Relaxed surfaces of CsBa2Nb3O10 (P4/mmm)

Miller indices refer to the conventional cell with roughly a = 4.0 Å, c = 15.5 Å. A slab's termination, or an adsorbate's site, needn't be the most stable one. Unless it was free, the lattice is the bulk crystal's, which may come from another functional.

A (101) slab (12 Ba, 6 Cs, 18 Nb and 60 O atoms), relaxed in r2SCAN:
96
Lattice="7.954 0 0 0 16.2701 0 0 0 27.9491" pbc="T T F"
O 0 15.885 8.081
O 3.977 0.033 8.581
Ba 1.897 1.621 8.633
Ba 6.056 1.621 8.633
O 3.977 9.278 8.677
O 0 9.353 8.665
O 1.995 11.291 9.1
O 5.959 11.291 9.1
O 3.977 3.059 9.241
O 0 3.357 9.173
Nb 3.977 10.931 9.261
Nb 0 10.991 9.294
O 3.977 13.197 9.391
O 0 13.258 9.657
Nb 0 15.202 9.746
Nb 3.977 14.972 9.859
O 2.012 15.265 10.113
O 5.942 15.265 10.113
Cs 1.963 7.491 10.219
Cs 5.991 7.491 10.219
O 0 0.792 10.526
Nb 0 3.425 11.026
O 2.005 2.946 11.079
O 5.949 2.946 11.079
Nb 3.977 3.488 11.051
O 0 10.754 11.147
O 3.977 10.786 11.116
O 3.977 5.244 11.293
O 0 5.146 11.45
Ba 1.96 12.713 11.54
Ba 5.994 12.713 11.54
O 3.977 14.901 11.886
O 0 14.703 12.107
Ba 1.905 0.586 12.464
Ba 6.049 0.586 12.464
O 3.977 8.248 12.585
O 0 8.273 12.708
O 3.977 2.438 12.863
O 0 2.501 12.975
O 1.987 10.345 13.05
O 5.967 10.345 13.05
Nb 3.977 9.943 13.077
Nb 0 9.983 13.147
O 3.977 12.454 13.472
O 0 12.364 13.587
Nb 0 14.3 13.944
Cs 1.988 6.191 13.975
Cs 5.965 6.191 13.975
O 1.988 14.326 13.975
O 5.965 14.326 13.975
Nb 3.977 14.352 14.005
O 3.977 0.018 14.362
O 0 16.198 14.477
Nb 3.977 2.398 14.802
O 1.99 2.037 14.9
O 5.964 2.037 14.9
Nb 0 2.439 14.872
O 3.977 9.881 14.974
O 0 9.943 15.086
O 3.977 4.108 15.241
O 0 4.133 15.364
Ba 2.072 11.796 15.485
Ba 5.882 11.796 15.485
O 3.977 13.949 15.842
O 0 13.751 16.063
Ba 2.017 15.938 16.409
Ba 5.937 15.938 16.409
O 3.977 7.236 16.499
O 0 7.137 16.656
O 0 1.595 16.833
O 3.977 1.627 16.802
Nb 0 8.894 16.898
Nb 3.977 8.957 16.923
O 1.972 9.436 16.87
O 5.982 9.436 16.87
O 3.977 11.589 17.423
Cs 2.014 4.891 17.73
Cs 5.94 4.891 17.73
O 1.965 13.387 17.836
O 5.989 13.387 17.836
Nb 0 13.68 18.09
Nb 3.977 13.45 18.203
O 3.977 15.394 18.292
O 0 15.455 18.558
Nb 3.977 1.39 18.655
Nb 0 1.45 18.688
O 0 9.322 18.708
O 1.982 1.091 18.849
O 5.972 1.091 18.849
O 3.977 9.025 18.777
O 3.977 3.029 19.284
O 0 3.104 19.272
Ba 2.079 10.76 19.316
Ba 5.874 10.76 19.316
O 0 12.349 19.368
O 3.977 12.767 19.868

A (110) slab (8 Ba, 4 Cs, 12 Nb and 40 O atoms), relaxed in r2SCAN:
64
Lattice="5.6243 0 0 0 15.7765 0 0 0 27.6286" pbc="T T F"
O 2.036 4.359 8.33
O 2.036 11.417 8.33
O 4.851 0 8.482
Ba 0.192 2.415 9.046
Ba 0.192 13.362 9.046
O 2.605 1.695 9.11
O 2.605 14.081 9.11
Nb 3.265 0 9.414
Cs 5.56 7.888 9.673
Nb 2.664 4.745 9.96
Nb 2.664 11.032 9.96
O 2.731 6.502 10.111
O 2.731 9.275 10.111
O 4.295 3.981 10.76
O 4.295 11.795 10.76
O 1.241 0 10.876
O 1.338 3.994 11.111
O 1.338 11.782 11.111
O 3.984 0 11.167
Nb 0.057 0 12.296
O 5.471 6.126 12.335
O 5.471 9.65 12.335
O 5.502 1.977 12.436
Ba 2.741 2.056 12.397
Nb 5.45 4.37 12.426
Nb 5.45 11.407 12.426
Ba 2.741 13.72 12.397
O 5.502 13.799 12.436
Cs 2.699 7.888 12.635
O 1.376 0 13.711
O 3.999 4.092 13.719
O 3.999 11.684 13.719
O 4.188 0 13.917
O 1.186 4.092 13.91
O 1.186 11.684 13.91
Cs 5.511 7.888 14.994
O 2.69 1.977 15.193
Ba 5.553 2.056 15.232
Nb 2.638 4.37 15.202
Nb 2.638 11.407 15.202
Ba 5.553 13.72 15.232
O 2.69 13.799 15.193
Nb 2.869 0 15.333
O 2.659 6.126 15.294
O 2.659 9.65 15.294
O 1.172 0 16.462
O 4.151 3.994 16.517
O 4.151 11.782 16.517
O 4.053 0 16.752
O 1.483 3.981 16.869
O 1.483 11.795 16.869
O 5.543 6.502 17.518
O 5.543 9.275 17.518
Nb 5.476 4.745 17.669
Nb 5.476 11.032 17.669
Cs 2.748 7.888 17.955
Nb 0.453 0 18.215
O 5.418 1.695 18.519
O 5.418 14.081 18.519
Ba 3.004 2.415 18.582
Ba 3.004 13.362 18.582
O 2.039 0 19.147
O 4.849 4.359 19.298
O 4.849 11.417 19.298
